Relaxed structures from a DFT study of one added water molecule (whole or as two hydroxyls) in amorphous In-Zn oxide (In:Zn = 1:5)

They can include metastable forms and reference structures, such as a clean host or a free molecule. Learned potentials proposed many of the starting structures, and made any amorphous part.

A periodic cell (H2In12O79Zn60), relaxed in r2SCAN:
153
Lattice="12.2446 0 0 0 12.2446 0 0 0 12.2446" pbc="T T T"
O 9.249 11.2 0.073
Zn 7.487 10.302 0.411
O 5.855 11.155 0.44
In 9.432 6.284 0.465
Zn 7.738 3.246 0.634
O 3.986 7.886 0.767
In 5.982 0.985 0.943
Zn 11.915 1.631 0.96
O 5.718 3.144 0.966
O 0.642 7.22 0.987
O 10.077 8.154 1.139
O 0.849 0.133 1.261
Zn 4.059 10.986 1.348
Zn 11.82 8.88 1.405
O 1.233 2.912 1.469
Zn 2.292 8.047 1.641
Zn 0.12 5.504 1.716
O 1.44 9.802 1.664
O 4.032 0.73 1.763
In 5.694 6.625 1.787
Zn 2.294 1.36 1.929
O 3.966 5.307 1.915
O 7.801 6.416 1.887
O 10.443 1.299 2.116
O 10.462 5.257 2.094
In 9.688 11.5 2.132
Zn 8.474 8.297 2.234
H 1.197 3.556 2.256
O 8.01 10.152 2.308
O 8.28 3.167 2.5
Zn 10.209 3.334 2.572
Zn 4.903 3.691 2.659
O 11.188 10.173 2.843
O 6.382 0.578 3.066
O 4.555 10.554 3.163
In 0.856 11.197 3.192
O 1.077 4.783 3.253
Zn 7.956 4.969 3.283
Zn 6.523 10.84 3.273
Zn 2.758 5.742 3.435
O 2.584 7.706 3.507
O 5.729 7.608 3.618
Zn 7.899 1.607 3.673
Zn 10.348 6.36 3.745
O 2.32 0.47 3.772
O 6.13 4.756 3.792
Zn 4.19 8.783 3.866
O 9.079 0.054 4.026
In 4.404 0.48 4.007
O 9.08 7.916 4.066
Zn 10.69 1.159 4.16
O 10.993 3.031 4.33
O 4.433 2.645 4.359
Zn 10.556 9.129 4.398
O 12.051 0.038 4.682
O 11.685 7.449 4.664
Zn 1.225 8.264 4.704
Zn 7.278 8.282 4.679
O 9.221 5.152 4.771
Zn 0.344 4.032 4.895
O 7.088 10.17 5.02
O 1.315 10.164 5.068
Zn 6.193 3.288 5.24
Zn 5.534 6.042 5.169
O 3.481 5.649 5.267
Zn 1.409 0.972 5.363
O 7.866 2.389 5.46
Zn 8.713 11.148 5.532
Zn 9.598 3.434 5.733
O 4.133 8.838 5.832
O 1.581 2.816 5.935
O 4.411 11.733 6.01
In 3.519 3.693 6.1
O 10.317 10.101 6.055
Zn 2.91 10.392 6.125
O 6.966 7.052 6.153
Zn 5.62 10.126 6.225
Zn 8.738 6.256 6.261
Zn 12.071 10.99 6.286
Zn 3.33 7.153 6.484
O 5.569 4.573 6.602
O 11.864 4.738 6.606
O 1.415 7.724 6.614
In 11.85 6.761 6.712
Zn 7.247 1.412 7.083
O 0.756 0.273 7.16
O 5.41 2.032 7.183
Zn 0.056 2.162 7.249
O 10.372 2.265 7.197
H 7.361 4.548 7.173
O 8.213 11.93 7.207
O 8.307 4.674 7.389
O 9.962 7.235 7.519
Zn 4.748 0.344 7.844
Zn 10.143 9.219 7.797
O 6.28 9.332 7.882
Zn 6.866 7.509 7.985
Zn 9.585 0.696 8.123
O 2.853 10.175 8.13
O 3.301 4.124 8.222
O 12.055 9.752 8.242
Zn 5.344 3.676 8.314
O 3.512 7.355 8.431
Zn 9.207 3.381 8.54
Zn 12.103 4.584 8.589
In 1.536 8.538 8.602
Zn 4.478 9.099 8.615
Zn 1.859 11.81 8.569
Zn 7.542 10.692 8.653
O 3.244 0.861 8.948
O 8.071 1.915 8.863
O 0.661 6.384 8.983
O 0.572 2.824 9.056
Zn 2.526 2.643 9.16
Zn 2.725 5.737 9.16
O 6.109 11.898 9.202
Zn 9.477 6.413 9.316
O 9.119 9.747 9.338
O 10.338 4.62 9.421
O 7.476 6.676 9.57
O 10.484 0.21 9.715
Zn 11.526 10.835 9.754
Zn 12.025 1.411 10.124
O 5.897 3.616 10.117
Zn 6.697 1.524 10.153
O 0.994 12.105 10.349
O 5.108 9.173 10.457
Zn 6.956 5.095 10.705
O 1.706 8.56 10.713
Zn 5.317 11.162 10.796
Zn 3.171 0.626 10.936
O 10.434 7.111 10.899
Zn 6.402 7.814 10.943
O 2.383 5.552 11.086
In 0.425 6.814 11.124
O 5.071 1.105 11.236
O 2.759 2.613 11.187
Zn 10.514 3.936 11.232
In 9.699 9.146 11.322
Zn 9.441 0.689 11.394
Zn 3.472 8.885 11.407
Zn 4.641 3.065 11.536
O 11.64 9.883 11.524
O 10.938 2.093 11.609
Zn 1.512 3.876 11.849
O 8.632 4.586 11.759
O 3.26 10.977 11.787
O 5.748 6.161 11.892
O 7.753 1.5 11.956
O 12.095 4.857 11.989
O 7.806 8.523 12.007
In 1.163 10.833 12.051
Zn 3.795 6.007 12.213

A periodic cell (H2In12O79Zn60), relaxed in HSE06:
153
Lattice="12.2446 0 0 0 12.2446 0 0 0 12.2446" pbc="T T T"
O 9.274 11.207 0.092
Zn 7.508 10.334 0.417
O 5.862 11.167 0.438
In 9.433 6.279 0.473
Zn 7.735 3.24 0.63
O 3.972 7.902 0.772
In 5.97 0.987 0.941
Zn 11.915 1.635 0.966
O 5.714 3.133 0.967
O 0.638 7.226 0.976
O 10.07 8.144 1.128
O 0.844 0.137 1.273
Zn 4.071 11 1.348
Zn 11.811 8.895 1.37
O 1.24 2.915 1.472
Zn 2.276 8.061 1.647
Zn 0.118 5.515 1.712
O 1.437 9.819 1.663
O 4.03 0.739 1.766
In 5.696 6.646 1.772
Zn 2.286 1.353 1.95
O 3.993 5.323 1.925
O 7.793 6.418 1.877
O 10.44 1.297 2.111
O 10.463 5.263 2.091
In 9.694 11.497 2.141
H 1.204 3.563 2.248
Zn 8.475 8.306 2.217
O 8.014 10.163 2.31
O 8.281 3.167 2.495
Zn 10.2 3.343 2.587
Zn 4.921 3.695 2.667
O 11.189 10.175 2.837
O 6.371 0.585 3.063
O 1.085 4.785 3.242
O 4.563 10.557 3.164
In 0.856 11.19 3.193
Zn 7.946 4.968 3.279
Zn 6.53 10.848 3.279
Zn 2.764 5.749 3.433
O 2.58 7.711 3.506
O 5.738 7.606 3.599
Zn 7.897 1.603 3.666
Zn 10.331 6.372 3.74
O 2.33 0.446 3.773
O 6.14 4.726 3.82
Zn 4.198 8.778 3.858
O 9.083 0.053 4.02
In 4.405 0.477 4.003
O 9.074 7.924 4.048
Zn 10.701 1.151 4.141
O 10.991 3.025 4.331
O 4.416 2.636 4.374
Zn 10.556 9.126 4.394
O 12.066 0.04 4.666
O 11.682 7.446 4.663
Zn 1.222 8.264 4.709
Zn 7.278 8.277 4.679
O 9.222 5.154 4.766
Zn 0.348 4.024 4.885
O 7.091 10.165 5.022
O 1.315 10.163 5.062
Zn 5.542 6.024 5.167
Zn 6.172 3.262 5.271
O 3.482 5.655 5.269
Zn 1.422 0.967 5.36
O 7.86 2.378 5.455
Zn 8.716 11.149 5.534
Zn 9.584 3.421 5.715
O 4.133 8.835 5.822
O 1.59 2.813 5.922
O 4.411 11.736 6.005
In 3.507 3.713 6.096
O 10.325 10.099 6.052
Zn 2.915 10.385 6.124
O 6.968 7.047 6.151
Zn 5.617 10.127 6.218
Zn 8.733 6.24 6.267
Zn 12.076 10.992 6.269
Zn 3.314 7.165 6.483
O 5.547 4.566 6.611
O 11.888 4.746 6.602
O 1.395 7.722 6.623
In 11.845 6.754 6.694
Zn 7.271 1.41 7.095
O 0.756 0.27 7.151
O 5.437 2.021 7.195
Zn 0.056 2.159 7.241
O 10.37 2.268 7.192
H 7.337 4.544 7.165
O 8.231 11.925 7.213
O 8.28 4.667 7.381
O 9.975 7.226 7.513
Zn 4.747 0.347 7.848
Zn 10.165 9.214 7.801
O 6.267 9.33 7.882
Zn 6.859 7.511 7.979
Zn 9.59 0.702 8.139
O 2.836 10.161 8.125
O 3.29 4.111 8.215
Zn 5.327 3.658 8.319
O 12.06 9.747 8.263
O 3.504 7.349 8.426
Zn 9.207 3.389 8.516
Zn 12.094 4.586 8.585
In 1.528 8.527 8.604
Zn 4.465 9.093 8.616
Zn 7.546 10.683 8.642
Zn 1.848 11.8 8.569
O 3.234 0.849 8.944
O 8.087 1.916 8.873
O 0.56 2.817 9.047
O 0.667 6.371 8.998
Zn 2.51 2.633 9.157
Zn 2.722 5.732 9.164
O 6.119 11.896 9.206
Zn 9.484 6.419 9.323
O 9.133 9.739 9.345
O 10.33 4.62 9.419
O 7.476 6.686 9.568
O 10.484 0.204 9.726
Zn 11.526 10.829 9.774
Zn 12.02 1.406 10.124
O 5.899 3.626 10.119
Zn 6.708 1.516 10.158
O 0.983 12.093 10.353
O 5.093 9.178 10.455
Zn 6.949 5.112 10.71
O 1.702 8.531 10.699
Zn 5.322 11.16 10.797
Zn 3.173 0.627 10.93
O 10.437 7.108 10.912
Zn 6.408 7.835 10.944
O 2.4 5.542 11.095
In 0.433 6.803 11.124
O 5.072 1.095 11.236
O 2.76 2.608 11.179
Zn 10.521 3.945 11.23
In 9.704 9.137 11.323
Zn 9.45 0.695 11.412
Zn 3.457 8.903 11.409
Zn 4.649 3.049 11.525
O 10.947 2.1 11.612
O 11.643 9.882 11.554
O 8.633 4.596 11.769
O 3.242 10.982 11.794
Zn 1.528 3.879 11.857
O 5.747 6.188 11.895
O 7.746 1.49 11.965
O 12.104 4.861 11.987
O 7.808 8.559 11.999
In 1.155 10.858 12.067
Zn 3.794 6.034 12.226

A periodic cell (In12O78Zn60), relaxed in r2SCAN:
150
Lattice="12.2446 0 0 0 12.2446 0 0 0 12.2446" pbc="T T T"
Zn 3.722 5.937 0.015
O 9.193 11.137 0.037
Zn 7.394 10.323 0.378
O 5.761 11.17 0.412
In 9.666 6.092 0.51
Zn 7.718 3.178 0.617
O 3.919 7.844 0.746
In 5.851 0.984 0.923
Zn 11.877 1.628 0.895
O 5.697 3.137 0.985
O 0.64 6.935 1.061
O 10.093 8.067 1.093
O 0.777 0.072 1.256
O 0.998 3.008 1.327
Zn 3.931 11.026 1.307
In 5.731 6.752 1.617
Zn 11.839 8.62 1.577
O 1.312 9.661 1.606
O 3.858 0.774 1.706
Zn 2.234 7.909 1.671
Zn 0.327 5.02 1.814
O 7.813 6.288 1.824
O 10.394 1.206 2.045
Zn 2.123 1.54 1.951
O 4.116 5.343 2.004
Zn 8.435 8.207 2.121
In 9.639 11.409 2.096
O 10.575 5.132 2.188
O 7.943 10.072 2.272
O 8.271 3.134 2.49
Zn 10.217 3.209 2.535
Zn 4.966 3.674 2.747
O 11.124 10.078 2.83
O 6.285 0.575 3.034
O 4.485 10.584 3.116
In 0.792 11.135 3.143
Zn 6.474 10.837 3.229
Zn 7.955 4.929 3.26
Zn 2.878 5.691 3.531
O 2.636 7.662 3.547
O 5.765 7.661 3.505
O 1.131 4.998 3.572
O 2.18 0.455 3.741
Zn 7.803 1.592 3.661
Zn 10.35 6.226 3.84
Zn 4.173 8.823 3.831
In 4.276 0.5 3.915
O 8.989 0.006 3.952
O 9.044 7.793 3.952
Zn 10.644 1.048 4.08
O 6.219 4.597 4.083
O 4.157 2.624 4.192
O 11.091 2.905 4.266
Zn 10.471 9.047 4.369
O 11.623 7.428 4.712
Zn 1.202 8.158 4.705
Zn 7.345 8.276 4.679
O 11.947 12.143 4.693
Zn 0.407 3.943 4.942
O 9.156 5.04 4.889
Zn 5.503 6.217 4.88
O 1.294 10.083 5.03
O 7.03 10.143 4.981
Zn 1.276 0.884 5.363
O 3.743 5.53 5.407
O 8.007 2.28 5.461
Zn 8.659 11.142 5.486
Zn 9.808 3.335 5.681
Zn 6.682 3.651 5.682
O 4.115 8.824 5.807
O 1.554 2.697 6.04
In 3.541 3.449 6.027
O 10.181 10.017 6.01
O 4.387 11.777 5.984
O 6.834 7.016 6.109
Zn 2.869 10.372 6.104
Zn 5.577 10.136 6.203
Zn 12.008 10.84 6.275
Zn 8.448 5.945 6.433
Zn 3.343 7.112 6.5
O 11.738 4.655 6.582
O 1.409 7.588 6.602
In 11.786 6.684 6.727
O 5.388 2.388 6.919
Zn 7.186 1.344 6.986
O 0.639 0.173 7.18
O 8.157 11.899 7.177
Zn 0.014 2.07 7.322
O 10.33 2.289 7.253
O 7.346 4.499 7.372
O 9.8 7.074 7.468
Zn 4.734 0.458 7.733
Zn 9.973 9.058 7.685
O 6.23 9.336 7.867
Zn 6.77 7.504 7.952
Zn 9.494 0.746 8.111
O 3.546 4.197 8.119
O 11.941 9.591 8.084
O 2.762 10.157 8.107
Zn 8.82 3.506 8.299
Zn 5.597 3.812 8.325
O 3.499 7.349 8.44
Zn 11.93 4.515 8.576
In 1.467 8.479 8.577
Zn 4.41 9.128 8.609
Zn 7.486 10.695 8.634
Zn 1.853 11.845 8.56
O 3.228 0.978 8.765
O 7.919 1.896 8.766
O 0.598 6.287 8.944
O 0.57 2.84 9.072
Zn 2.561 2.778 9.064
Zn 2.716 5.713 9.149
O 6.013 11.932 9.115
O 10.075 4.572 9.249
O 9.114 9.74 9.301
Zn 9.415 6.442 9.35
O 7.415 6.695 9.541
Zn 11.195 10.686 9.508
O 10.464 0.191 9.635
Zn 12.02 1.347 10.108
Zn 6.631 1.513 10.156
O 5.937 3.605 10.178
O 1.162 0.007 10.401
O 5.048 9.21 10.44
O 1.645 8.464 10.683
Zn 6.969 5.119 10.766
Zn 5.173 11.214 10.757
Zn 3.029 0.712 10.861
O 10.404 7.078 10.886
Zn 6.361 7.855 10.875
Zn 10.382 3.811 11.03
O 2.771 2.714 11.067
O 2.341 5.508 11.071
In 0.406 6.725 11.138
O 4.952 1.082 11.194
O 11.571 9.925 11.259
Zn 9.401 0.625 11.379
Zn 3.402 8.872 11.406
In 9.671 9.082 11.367
O 10.839 2.017 11.53
Zn 4.611 3.092 11.539
Zn 1.369 3.804 11.77
O 8.62 4.542 11.767
O 11.899 4.805 11.8
O 5.674 6.188 11.806
O 3.16 10.889 11.776
O 7.678 1.437 11.92
O 7.728 8.53 12.024
In 1.038 10.802 11.999

A periodic cell (H2In12O79Zn60), relaxed in r2SCAN:
153
Lattice="12.2446 0 0 0 12.2446 0 0 0 12.2446" pbc="T T T"
O 9.356 11.208 0.04
Zn 3.703 5.993 0.111
Zn 7.437 10.501 0.347
O 5.74 11.304 0.258
Zn 7.769 3.187 0.634
In 9.473 6.215 0.658
O 3.802 7.847 0.751
In 5.798 1.121 0.86
Zn 11.919 1.732 0.886
O 5.767 3.277 1.027
O 0.6 6.986 1.071
O 0.73 0.12 1.231
Zn 3.928 11.047 1.227
O 1.083 3.112 1.328
O 9.957 8.144 1.259
Zn 11.775 8.726 1.483
O 3.833 0.784 1.573
Zn 0.373 5.027 1.599
O 1.377 9.743 1.643
In 5.674 6.853 1.669
Zn 2.157 7.948 1.754
Zn 2.131 1.568 1.898
O 7.751 6.446 1.945
O 10.436 1.232 2.03
O 10.639 5.085 2.037
O 4.053 5.406 2.109
In 9.654 11.48 2.135
O 7.918 10.19 2.237
Zn 10.224 3.199 2.425
Zn 8.415 8.317 2.416
O 8.289 3.186 2.506
Zn 4.996 3.747 2.775
O 11.114 10.111 2.862
O 6.267 0.674 2.968
O 4.471 10.62 3.041
In 0.778 11.143 3.15
Zn 6.45 10.939 3.184
Zn 8.027 5 3.253
O 5.646 7.788 3.513
O 2.215 0.435 3.617
O 0.851 5.153 3.596
Zn 2.72 5.695 3.578
O 2.567 7.671 3.616
Zn 7.761 1.691 3.688
In 4.289 0.501 3.869
Zn 11.066 5.802 3.861
Zn 4.051 8.923 3.872
O 8.98 0.129 3.977
O 6.258 4.677 4.044
Zn 10.67 1.111 4.103
O 4.16 2.613 4.135
O 11.1 2.976 4.173
O 8.788 8.062 4.301
Zn 10.457 9.033 4.395
O 9.307 5.172 4.748
O 12.007 12.23 4.7
Zn 5.399 6.251 4.786
O 11.577 7.436 4.816
Zn 1.167 8.131 4.834
Zn 0.469 3.822 4.943
Zn 6.984 8.533 4.878
O 1.27 10.057 5.025
O 6.889 10.425 4.999
Zn 1.475 0.807 5.303
O 3.684 5.447 5.382
O 7.991 2.497 5.465
Zn 8.634 11.222 5.497
Zn 9.811 3.424 5.592
Zn 6.874 4.029 5.721
Zn 8.717 6.697 5.775
O 4.099 8.816 5.844
O 1.621 2.642 5.96
In 3.63 3.351 6.022
O 6.762 6.968 6.024
O 10.167 10.125 5.978
O 4.216 11.786 5.977
Zn 2.801 10.333 6.178
Zn 12.008 10.873 6.218
Zn 5.498 10.283 6.318
O 11.609 4.697 6.42
Zn 3.378 7.05 6.535
O 1.472 7.502 6.739
Zn 7.164 1.418 6.89
O 5.319 2.104 6.947
In 11.739 6.676 6.862
O 10.51 2.177 7.005
O 0.99 12.242 7.076
Zn 0.141 1.707 7.218
O 8.178 12.019 7.192
O 9.72 7.234 7.369
O 6.788 4.637 7.503
Zn 9.985 9.161 7.664
Zn 4.691 0.391 7.779
O 6.286 9.418 7.823
Zn 6.359 6.609 7.886
O 11.905 9.819 8.025
Zn 9.439 0.997 8.122
Zn 11.105 3.8 8.067
O 3.538 3.762 8.165
O 2.808 9.912 8.164
O 4.348 6.851 8.271
Zn 5.441 3.463 8.41
Zn 4.538 8.88 8.492
In 1.236 8.565 8.61
Zn 7.53 10.714 8.567
O 7.844 2.034 8.693
Zn 1.863 11.586 8.696
O 0.398 2.779 8.826
Zn 8.077 3.911 8.802
H 1.077 4.37 8.822
O 1.448 5.279 8.8
O 3.22 0.677 8.965
H 0.684 5.977 8.961
O 12.007 7.024 8.981
Zn 2.395 2.451 9.057
O 9.818 4.585 9.233
Zn 3.353 5.484 9.244
Zn 9.451 6.589 9.244
O 6.065 11.991 9.217
O 9.279 9.909 9.344
Zn 11.116 10.958 9.405
O 7.437 6.678 9.522
O 10.375 0.453 9.668
O 6.234 3.739 10.145
Zn 12.161 1.403 10.246
Zn 6.66 1.481 10.168
O 0.59 11.686 10.181
O 4.974 9.116 10.382
O 1.946 7.894 10.476
Zn 5.261 11.009 10.635
Zn 6.437 7.907 10.742
O 1.804 1.976 10.939
Zn 7.082 5.298 10.928
Zn 3.216 0.643 11.02
Zn 10.515 4.042 11.035
O 10.133 7.043 11.022
O 3.253 4.654 11.116
O 4.901 1.554 11.183
In 0.087 7.058 11.19
Zn 9.458 0.774 11.413
Zn 3.355 8.841 11.367
In 9.675 9.151 11.396
Zn 4.8 3.485 11.525
O 10.878 2.213 11.575
O 12.203 4.933 11.57
O 11.8 9.281 11.636
Zn 1.499 3.724 11.667
O 3.088 10.921 11.687
O 7.682 1.449 11.929
O 8.684 4.571 11.864
O 5.73 6.315 11.888
O 7.687 8.761 11.875
In 0.96 10.838 12.054

A periodic cell (H2In12O79Zn60), relaxed in HSE06:
153
Lattice="12.2446 0 0 0 12.2446 0 0 0 12.2446" pbc="T T T"
Zn 3.715 5.986 0.125
O 9.367 11.214 0.053
O 5.749 11.315 0.257
Zn 7.449 10.514 0.354
Zn 7.765 3.186 0.63
In 9.474 6.222 0.66
O 3.793 7.84 0.756
In 5.792 1.122 0.855
Zn 11.925 1.725 0.879
O 5.765 3.265 1.027
O 0.589 6.998 1.061
O 0.732 0.112 1.23
O 9.948 8.144 1.244
Zn 3.941 11.064 1.227
O 1.081 3.109 1.328
Zn 11.765 8.738 1.466
O 3.838 0.795 1.576
Zn 0.353 5.034 1.597
O 1.367 9.752 1.641
In 5.672 6.84 1.681
Zn 2.144 7.957 1.75
Zn 2.123 1.555 1.9
O 7.749 6.454 1.937
O 10.44 1.23 2.023
O 10.624 5.095 2.042
O 4.062 5.406 2.119
In 9.661 11.477 2.136
O 7.924 10.198 2.237
Zn 10.218 3.201 2.437
Zn 8.423 8.323 2.411
O 8.29 3.188 2.501
Zn 5.002 3.743 2.782
O 11.112 10.114 2.86
O 6.259 0.675 2.963
O 4.478 10.623 3.042
In 0.78 11.136 3.148
Zn 8.033 5.004 3.245
Zn 6.457 10.945 3.19
O 5.649 7.783 3.505
O 2.226 0.414 3.613
O 0.849 5.151 3.592
Zn 2.718 5.701 3.588
O 2.558 7.673 3.61
Zn 7.766 1.684 3.677
In 4.29 0.499 3.859
Zn 11.064 5.799 3.874
Zn 4.054 8.916 3.863
O 8.988 0.126 3.966
O 6.266 4.682 4.04
Zn 10.686 1.101 4.081
O 4.168 2.601 4.147
O 11.096 2.97 4.176
O 8.797 8.061 4.294
Zn 10.465 9.033 4.405
O 12.021 12.228 4.682
O 9.299 5.17 4.758
Zn 5.41 6.25 4.786
O 11.58 7.434 4.832
Zn 1.17 8.132 4.844
Zn 0.465 3.822 4.943
Zn 6.993 8.52 4.867
O 1.272 10.058 5.022
O 6.899 10.41 4.996
Zn 1.488 0.794 5.297
O 3.693 5.438 5.384
O 7.987 2.489 5.456
Zn 8.638 11.226 5.497
Zn 9.806 3.411 5.586
Zn 6.899 4.035 5.71
Zn 8.732 6.709 5.779
O 4.098 8.806 5.835
O 1.63 2.636 5.94
In 3.63 3.343 6.017
O 6.773 6.963 6.025
O 10.176 10.13 5.981
O 4.214 11.781 5.973
Zn 2.807 10.319 6.179
Zn 12.016 10.876 6.213
Zn 5.496 10.276 6.298
O 11.62 4.708 6.424
Zn 3.375 7.042 6.54
O 1.47 7.497 6.748
Zn 7.161 1.427 6.89
O 5.307 2.094 6.948
In 11.747 6.675 6.868
O 10.504 2.188 7.012
O 0.978 0.01 7.071
Zn 0.14 1.726 7.2
O 8.176 12.026 7.188
O 9.74 7.238 7.375
O 6.792 4.629 7.494
Zn 10.01 9.166 7.672
Zn 4.674 0.388 7.783
O 6.269 9.43 7.821
Zn 6.355 6.594 7.885
O 11.92 9.825 8.037
Zn 9.431 1.004 8.128
Zn 11.101 3.806 8.064
O 3.54 3.756 8.151
O 2.794 9.903 8.162
O 4.346 6.844 8.273
Zn 5.446 3.46 8.395
Zn 4.533 8.877 8.493
In 1.232 8.561 8.611
Zn 7.523 10.718 8.554
O 7.83 2.032 8.694
Zn 1.843 11.581 8.688
O 0.4 2.785 8.813
Zn 8.064 3.905 8.816
H 1.069 4.358 8.829
O 1.445 5.262 8.831
O 3.203 0.669 8.966
Zn 2.391 2.447 9.049
H 0.693 5.966 8.97
O 12.024 7.014 8.979
O 9.81 4.578 9.236
Zn 3.354 5.463 9.239
Zn 9.444 6.581 9.249
O 6.057 11.983 9.224
O 9.289 9.91 9.347
Zn 11.119 10.957 9.427
O 7.43 6.672 9.527
O 10.375 0.455 9.666
O 6.234 3.75 10.137
Zn 12.157 1.409 10.235
Zn 6.659 1.461 10.174
O 0.592 11.69 10.194
O 4.963 9.109 10.383
O 1.914 7.928 10.485
Zn 5.256 10.997 10.641
Zn 6.436 7.911 10.749
O 1.796 1.99 10.932
Zn 7.071 5.306 10.941
Zn 3.2 0.652 11.016
Zn 10.515 4.049 11.043
O 10.139 7.05 11.025
O 3.263 4.655 11.124
O 4.896 1.547 11.184
In 0.081 7.064 11.19
Zn 9.465 0.775 11.419
Zn 3.35 8.84 11.374
In 9.672 9.153 11.393
Zn 4.807 3.474 11.517
O 10.882 2.216 11.572
O 12.2 4.946 11.583
O 11.785 9.305 11.636
Zn 1.5 3.73 11.673
O 3.081 10.925 11.695
O 7.692 8.792 11.846
O 7.679 1.448 11.931
O 8.681 4.586 11.875
O 5.735 6.328 11.91
In 0.96 10.84 12.056

A periodic cell (In12O78Zn60), relaxed in r2SCAN:
150
Lattice="12.2446 0 0 0 12.2446 0 0 0 12.2446" pbc="T T T"
O 9.412 11.145 0.03
Zn 3.681 5.945 0.201
Zn 7.477 10.45 0.324
O 5.778 11.266 0.261
Zn 7.772 3.145 0.639
In 9.52 6.167 0.629
O 3.832 7.837 0.761
In 5.799 1.088 0.857
Zn 11.917 1.677 0.874
O 5.759 3.247 1.029
O 0.691 6.899 0.988
O 0.737 0.066 1.226
O 10.026 8.1 1.221
Zn 3.953 10.999 1.204
O 1.067 3.06 1.361
Zn 11.839 8.657 1.429
O 3.836 0.734 1.573
Zn 0.394 4.987 1.622
O 1.377 9.692 1.634
In 5.721 6.837 1.656
Zn 2.185 7.912 1.756
Zn 2.13 1.513 1.891
O 7.799 6.421 1.926
O 10.452 1.193 2.041
O 10.661 5.061 2.052
O 4.08 5.389 2.132
In 9.68 11.443 2.139
O 7.945 10.156 2.224
Zn 10.242 3.166 2.43
Zn 8.484 8.29 2.383
O 8.305 3.154 2.507
Zn 5.014 3.714 2.792
O 11.133 10.058 2.854
O 6.274 0.654 2.966
O 4.489 10.599 3.032
Zn 8.063 4.977 3.246
Zn 6.473 10.919 3.164
In 0.786 11.094 3.153
O 5.676 7.775 3.496
O 2.217 0.397 3.624
O 0.874 5.123 3.61
Zn 2.739 5.675 3.594
O 2.589 7.65 3.616
Zn 7.767 1.668 3.705
In 4.292 0.484 3.861
Zn 11.083 5.771 3.892
Zn 4.076 8.905 3.867
O 8.986 0.105 3.979
O 6.289 4.665 4.026
Zn 10.68 1.078 4.112
O 4.177 2.595 4.164
O 11.097 2.943 4.185
O 8.832 8.024 4.275
Zn 10.492 9.007 4.409
O 12.01 12.181 4.697
O 9.324 5.134 4.762
Zn 5.444 6.243 4.765
Zn 7.034 8.521 4.843
Zn 0.474 3.776 4.944
O 11.601 7.403 4.856
Zn 1.192 8.087 4.85
O 1.291 10.017 5.036
O 6.912 10.405 4.98
Zn 1.47 0.778 5.307
O 3.731 5.436 5.372
O 7.943 2.477 5.488
Zn 8.64 11.224 5.517
Zn 9.804 3.39 5.615
Zn 6.847 4.027 5.728
Zn 8.762 6.679 5.774
O 4.126 8.823 5.84
O 1.625 2.605 5.977
In 3.595 3.371 6.046
O 6.805 6.967 6.005
O 10.165 10.102 5.994
O 4.236 11.788 6.001
Zn 2.82 10.319 6.192
Zn 12.02 10.814 6.22
Zn 5.532 10.287 6.308
O 11.655 4.656 6.421
Zn 3.458 7.037 6.527
O 1.546 7.42 6.724
Zn 7.084 1.458 6.94
In 11.799 6.616 6.908
O 10.495 2.171 7.012
O 5.214 2.214 7.051
O 0.975 12.19 7.07
Zn 0.103 1.641 7.235
O 8.12 12.041 7.184
O 9.763 7.182 7.383
O 6.737 4.654 7.505
Zn 10.005 9.107 7.667
Zn 4.644 0.426 7.797
O 6.329 9.405 7.807
Zn 6.397 6.653 7.873
O 11.944 9.722 8.027
Zn 9.415 0.998 8.114
Zn 11.199 3.814 8.106
O 3.349 4.045 8.242
O 2.809 9.892 8.202
O 4.398 6.898 8.271
Zn 5.269 3.666 8.447
Zn 4.579 8.911 8.486
In 1.298 8.456 8.599
Zn 7.535 10.722 8.563
O 7.825 2.027 8.71
Zn 1.873 11.591 8.693
O 0.353 2.692 8.844
Zn 8.041 3.904 8.755
O 3.147 0.783 8.928
O 12.167 6.878 8.966
Zn 2.306 2.601 9.074
O 9.798 4.531 9.206
Zn 9.453 6.527 9.239
O 6.017 11.987 9.205
O 9.293 9.873 9.335
Zn 3.303 5.771 9.448
Zn 11.141 10.913 9.361
O 7.452 6.639 9.524
O 10.356 0.387 9.638
O 6.166 3.733 10.146
Zn 12.142 1.346 10.246
Zn 6.617 1.499 10.157
O 0.592 11.651 10.177
O 2.223 7.492 10.331
O 5.034 9.098 10.379
Zn 5.251 11.001 10.646
Zn 6.487 7.881 10.746
Zn 7.073 5.257 10.931
Zn 3.197 0.642 10.96
O 1.776 1.944 10.968
Zn 10.479 3.952 10.996
O 10.182 6.988 10.988
In 0.157 6.896 11.091
O 4.88 1.529 11.195
O 3.194 4.66 11.151
Zn 3.414 8.727 11.323
Zn 9.44 0.707 11.386
In 9.752 9.094 11.367
Zn 4.76 3.466 11.54
O 11.929 9.161 11.546
O 10.851 2.139 11.574
O 12.164 4.83 11.557
O 3.114 10.839 11.65
Zn 1.467 3.667 11.701
O 7.674 1.416 11.915
O 8.678 4.53 11.857
O 5.724 6.289 11.882
O 7.758 8.705 11.876
In 0.988 10.799 12.041
